Relaxed crystal structures

MgCuAl4 (Cmcm), relaxed in r2SCAN:
{"group": "Cmcm", "cell": {"a": 3.906, "b": 14.506, "c": 7.078}, "sites": [["Mg", "4c", 0, 0.3765, 0.25], ["Cu", "4c", 0, 0.7392, 0.25], ["Al", "4a", 0, 0, 0], ["Al", "4c", 0, 0.5705, 0.25], ["Al", "8f", 0, 0.184, 0.0576]]}

VCrAl4 (C2), relaxed in r2SCAN:
{"group": "C2", "cell": {"a": 8.426, "b": 4.779, "c": 13.474, "beta": 96.62}, "sites": [["V", "2a", 0, 0, 0], ["V", "4c", 0.2377, 0.0702, 0.6718], ["Cr", "2b", 0, 0.858, 0.5], ["Cr", "4c", 0.2393, 0.2077, 0.1707], ["Al", "4c", 0.0661, 0.5709, 0.6669], ["Al", "4c", 0.0669, 0.708, 0.164], ["Al", "4c", 0.0962, 0.0686, 0.3346], ["Al", "4c", 0.0986, 0.2011, 0.8324], ["Al", "4c", 0.1699, 0.5004, 0.9968], ["Al", "4c", 0.1723, 0.3682, 0.4995]]}

VCrAl4 (P6422), no spin, relaxed in r2SCAN:
{"group": "P6_422", "cell": {"a": 4.744, "c": 13.197}, "sites": [["V", "3c", 0.5, 0, 0], ["Cr", "3d", 0.5, 0, 0.5], ["Al", "6i", 0.1716, 0.3432, 0], ["Al", "6j", 0.1726, 0.3452, 0.5]]}

TiVAl4 (I41md), relaxed in r2SCAN:
{"group": "I4_1md", "cell": {"a": 3.892, "c": 23.803}, "sites": [["Ti", "4a", 0, 0, 0.077], ["V", "4a", 0, 0, 0.9209], ["Al", "4a", 0, 0, 0.2469], ["Al", "4a", 0, 0, 0.7465], ["Al", "4a", 0, 0, 0.412], ["Al", "4a", 0, 0, 0.5855]]}

TiVAl4 (I41md), relaxed in PBEsol:
{"group": "I4_1md", "cell": {"a": 3.88, "c": 23.767}, "sites": [["Ti", "4a", 0, 0, 0.077], ["V", "4a", 0, 0, 0.9211], ["Al", "4a", 0, 0, 0.247], ["Al", "4a", 0, 0, 0.7466], ["Al", "4a", 0, 0, 0.412], ["Al", "4a", 0, 0, 0.5858]]}

TiVAl4 (P4/nmm), relaxed in r2SCAN:
{"group": "P4/nmm", "origin": 1, "cell": {"a": 3.83, "c": 12.269}, "sites": [["Ti", "2c", 0, 0.5, 0.0056], ["V", "2c", 0, 0.5, 0.3328], ["Al", "2c", 0, 0.5, 0.6665], ["Al", "4f", 0, 0, 0.1691], ["Al", "2b", 0, 0, 0.5]]}

FeCoAl4 (P4/mmm), relaxed in PBEsol:
{"group": "P4/mmm", "cell": {"a": 2.996, "c": 8.372}, "sites": [["Co", "1a", 0, 0, 0], ["Fe", "1d", 0.5, 0.5, 0.5], ["Al", "2g", 0, 0, 0.3472], ["Al", "2h", 0.5, 0.5, 0.1535]]}

FeCoAl4 (P4/mmm), no spin, relaxed in r2SCAN:
{"group": "P4/mmm", "cell": {"a": 2.987, "c": 8.4}, "sites": [["Co", "1a", 0, 0, 0], ["Fe", "1d", 0.5, 0.5, 0.5], ["Al", "2g", 0, 0, 0.347], ["Al", "2h", 0.5, 0.5, 0.1526]]}

FeCoAl4 (F222), relaxed in r2SCAN:
{"group": "F222", "cell": {"a": 7.73, "b": 4.613, "c": 8.598}, "sites": [["Fe", "4a", 0, 0, 0], ["Co", "4c", 0.25, 0.25, 0.25], ["Al", "8e", 0.3266, 0, 0], ["Al", "8j", 0.5751, 0.25, 0.25]]}

FeAl2 (Fddd), no spin, relaxed in r2SCAN:
{"group": "Fddd", "origin": 2, "cell": {"a": 4.593, "b": 7.693, "c": 8.517}, "sites": [["Fe", "8a", 0.125, 0.125, 0.125], ["Al", "16f", 0.125, 0.451, 0.125]]}

Al4BC (P3m1), relaxed in r2SCAN:
{"group": "P3m1", "cell": {"a": 3.4, "c": 8.157}, "sites": [["B", "1c", "2/3", "1/3", 0], ["Al", "1a", 0, 0, 0.1147], ["C", "1a", 0, 0, 0.3703], ["Al", "1b", "1/3", "2/3", 0.3789], ["Al", "1a", 0, 0, 0.6228], ["Al", "1b", "1/3", "2/3", 0.8791]]}

FeCoAl4 (I41/amd), relaxed in r2SCAN:
{"group": "I4_1/amd", "origin": 1, "cell": {"a": 4.251, "c": 16.74}, "sites": [["Fe", "4a", 0, 0, 0], ["Co", "4b", 0, 0, 0.5], ["Al", "8e", 0, 0, 0.1724], ["Al", "8e", 0, 0, 0.3259]]}

FeCoAl4 (C2/m), relaxed in r2SCAN:
{"group": "C2/m", "cell": {"a": 8.897, "b": 2.977, "c": 6.066, "beta": 109.93}, "sites": [["Fe", "2a", 0, 0, 0], ["Co", "2c", 0, 0, 0.5], ["Al", "4i", 0.3456, 0, 0.1713], ["Al", "4i", 0.3471, 0, 0.6749]]}

FeCoAl4 (P4/mmm), relaxed in r2SCAN:
{"group": "P4/mmm", "cell": {"a": 4.005, "c": 5.792}, "sites": [["Fe", "1a", 0, 0, 0], ["Co", "1d", 0.5, 0.5, 0.5], ["Al", "4i", 0, 0.5, 0.2615]]}
